Relaxed structures: R-3m PdCoO2(0001) on Fm-3m VH2(111)

1 cell of PdCoO2(0001) on 1 of VH2(111), with [2-1-10] along [10-1]; the film is strained by +5.0% and +5.0% in the plane and −1.8% along its normal. The learned potential PET-MAD placed the film on the substrate, for up to three pairs of terminations. DFT then relaxed up to 6 Å on each side of the interface, with the rest of the substrate held and the rest of the film rigid, and the same atoms of each slab alone.

The interface (2 Co, 8 H, 4 O, 2 Pd and 4 V atoms), relaxed in r2SCAN+rVV10:
20
Lattice="2.9569 0 0 -1.4785 2.5608 0 0 0 33.6" pbc="T T F"
H 0 1.697 7.003
V 1.479 2.552 7.771
H 1.477 0.845 8.298
H 1.477 2.558 9.512
V 1.476 0.853 10.12
H -0.002 1.705 10.711
H 1.487 0.845 11.921
V 0.007 1.699 12.518
H -1.473 2.554 13.12
H 0.009 1.698 14.301
V -1.469 2.551 14.925
H 1.484 0.846 15.698
Pd -0.002 1.703 17.034
O -0.001 1.699 19.127
Co 1.478 2.552 20.038
O 1.477 0.846 20.937
Pd 1.473 0.848 22.926
O 1.468 0.85 24.893
Co -0.012 1.703 25.823
O 1.466 2.558 26.638

The strained slab of R-3m PdCoO2(0001) alone (2 Co, 4 O and 2 Pd atoms), relaxed in r2SCAN+rVV10:
8
Lattice="2.9569 0 0 -1.4785 2.5608 0 0 0 23.04" pbc="T T F"
Pd 0.005 1.701 6.755
O -0.008 1.698 8.772
Co 1.471 2.551 9.675
O 1.472 0.843 10.58
Pd 1.47 0.842 12.574
O 1.465 0.844 14.54
Co -0.015 1.697 15.471
O 1.463 2.553 16.286

The interface (2 Co, 8 H, 4 O, 2 Pd and 4 V atoms), relaxed in r2SCAN+rVV10:
20
Lattice="2.9569 0 0 -1.4785 2.5608 0 0 0 33.6" pbc="T T F"
H 0 1.697 7.072
V 1.479 2.552 7.84
H 1.477 0.845 8.366
H 1.477 2.558 9.58
V 1.476 0.853 10.188
H -0.002 1.705 10.78
H 1.48 0.849 11.993
V 0.001 1.702 12.587
H 1.479 2.556 13.155
H 0.002 1.699 14.413
V 1.479 2.553 14.979
H 1.478 0.846 15.459
O 1.476 2.553 16.977
Co -0.003 1.7 17.909
O 1.475 0.846 18.806
Pd 1.473 0.845 20.793
O 1.47 0.844 22.777
Co 1.469 2.552 23.68
O -0.008 1.7 24.57
Pd 0.003 1.709 26.595

The strained slab of R-3m PdCoO2(0001) alone (2 Co, 4 O and 2 Pd atoms), relaxed in r2SCAN+rVV10:
8
Lattice="2.9569 0 0 -1.4785 2.5608 0 0 0 23.04" pbc="T T F"
O 1.463 2.551 6.749
Co -0.017 1.698 7.587
O 1.462 0.844 8.506
Pd 1.462 0.841 10.475
O 1.461 0.839 12.471
Co 1.46 2.547 13.374
O -0.017 1.695 14.264
Pd -0.006 1.704 16.288
